Relaxed structures: Zr2Nb3Fe

In Zr2Nb3Fe, one Fe atom in 4 was replaced by Co, Mo or Ru. All runs used one cell of 24 atoms, in which the atoms and the lattice relaxed.

Zr2Nb3Fe (R-3m), relaxed in r2SCAN+rVV10:
{"group": "R-3m", "cell": {"a": 5.587, "c": 12.275}, "sites": [["Fe", "3a", 0, 0, 0], ["Nb", "9d", 0, 0.5, 0.5], ["Zr", "6c", 0, 0, 0.3747]]}

Co substituting for Fe in Zr2Nb3Fe (R-3m), 1 in 4, relaxed in r2SCAN:
{"group": "R-3m", "cell": {"a": 11.175, "c": 12.39}, "sites": [["Co", "3a", 0, 0, 0], ["Fe", "9e", 0, 0.5, 0], ["Nb", "18g", 0, 0.2503, 0.5], ["Nb", "18h", 0.0835, 0.167, 0.1692], ["Zr", "6c", 0, 0, 0.3756], ["Zr", "18h", 0.001, 0.5005, 0.6254]]}

Co substituting for Fe in Zr2Nb3Fe (R-3m), 1 in 4, relaxed in PBEsol:
{"group": "R-3m", "cell": {"a": 11.019, "c": 12.374}, "sites": [["Co", "3a", 0, 0, 0], ["Fe", "9e", 0, 0.5, 0], ["Nb", "18g", 0, 0.2503, 0.5], ["Nb", "18h", 0.0834, 0.1668, 0.1686], ["Zr", "6c", 0, 0, 0.3751], ["Zr", "18h", 0.0006, 0.5003, 0.6257]]}

Co substituting for Fe in Zr2Nb3Fe (R-3m), 1 in 4, relaxed in r2SCAN+rVV10:
{"group": "R-3m", "cell": {"a": 11.144, "c": 12.353}, "sites": [["Co", "3a", 0, 0, 0], ["Fe", "9e", 0, 0.5, 0], ["Nb", "18g", 0, 0.2503, 0.5], ["Nb", "18h", 0.0835, 0.167, 0.1691], ["Zr", "6c", 0, 0, 0.3755], ["Zr", "18h", 0.001, 0.5005, 0.6254]]}

Mo substituting for Fe in Zr2Nb3Fe (R-3m), 1 in 4, relaxed in r2SCAN:
{"group": "R-3m", "cell": {"a": 11.207, "c": 12.48}, "sites": [["Fe", "9e", 0, 0.5, 0], ["Mo", "3a", 0, 0, 0], ["Nb", "18g", 0, 0.2498, 0.5], ["Nb", "18h", 0.0847, 0.1695, 0.1733], ["Zr", "6c", 0, 0, 0.3767], ["Zr", "18h", 0.0025, 0.5012, 0.6262]]}

Mo substituting for Fe in Zr2Nb3Fe (R-3m), 1 in 4, relaxed in PBEsol:
{"group": "R-3m", "cell": {"a": 11.038, "c": 12.494}, "sites": [["Fe", "9e", 0, 0.5, 0], ["Mo", "3a", 0, 0, 0], ["Nb", "18g", 0, 0.2497, 0.5], ["Nb", "18h", 0.0847, 0.1694, 0.1727], ["Zr", "6c", 0, 0, 0.3764], ["Zr", "18h", 0.002, 0.501, 0.6261]]}

Mo substituting for Fe in Zr2Nb3Fe (R-3m), 1 in 4, relaxed in r2SCAN+rVV10:
{"group": "R-3m", "cell": {"a": 11.174, "c": 12.449}, "sites": [["Fe", "9e", 0, 0.5, 0], ["Mo", "3a", 0, 0, 0], ["Nb", "18g", 0, 0.2498, 0.5], ["Nb", "18h", 0.0847, 0.1695, 0.1734], ["Zr", "6c", 0, 0, 0.3767], ["Zr", "18h", 0.0024, 0.5012, 0.6261]]}

Ru substituting for Fe in Zr2Nb3Fe (R-3m), 1 in 4, relaxed in r2SCAN:
{"group": "R-3m", "cell": {"a": 11.198, "c": 12.437}, "sites": [["Fe", "9e", 0, 0.5, 0], ["Nb", "18g", 0, 0.25, 0.5], ["Nb", "18h", 0.0845, 0.169, 0.1722], ["Ru", "3a", 0, 0, 0], ["Zr", "6c", 0, 0, 0.3763], ["Zr", "18h", 0.0026, 0.5013, 0.6257]]}

Ru substituting for Fe in Zr2Nb3Fe (R-3m), 1 in 4, relaxed in PBEsol:
{"group": "R-3m", "cell": {"a": 11.042, "c": 12.428}, "sites": [["Fe", "9e", 0, 0.5, 0], ["Nb", "18g", 0, 0.2498, 0.5], ["Nb", "18h", 0.0844, 0.1688, 0.1717], ["Ru", "3a", 0, 0, 0], ["Zr", "6c", 0, 0, 0.3759], ["Zr", "18h", 0.0021, 0.5011, 0.6258]]}

Ru substituting for Fe in Zr2Nb3Fe (R-3m), 1 in 4, relaxed in r2SCAN+rVV10:
{"group": "R-3m", "cell": {"a": 11.165, "c": 12.406}, "sites": [["Fe", "9e", 0, 0.5, 0], ["Nb", "18g", 0, 0.2499, 0.5], ["Nb", "18h", 0.0845, 0.1689, 0.1722], ["Ru", "3a", 0, 0, 0], ["Zr", "6c", 0, 0, 0.3763], ["Zr", "18h", 0.0025, 0.5013, 0.6257]]}
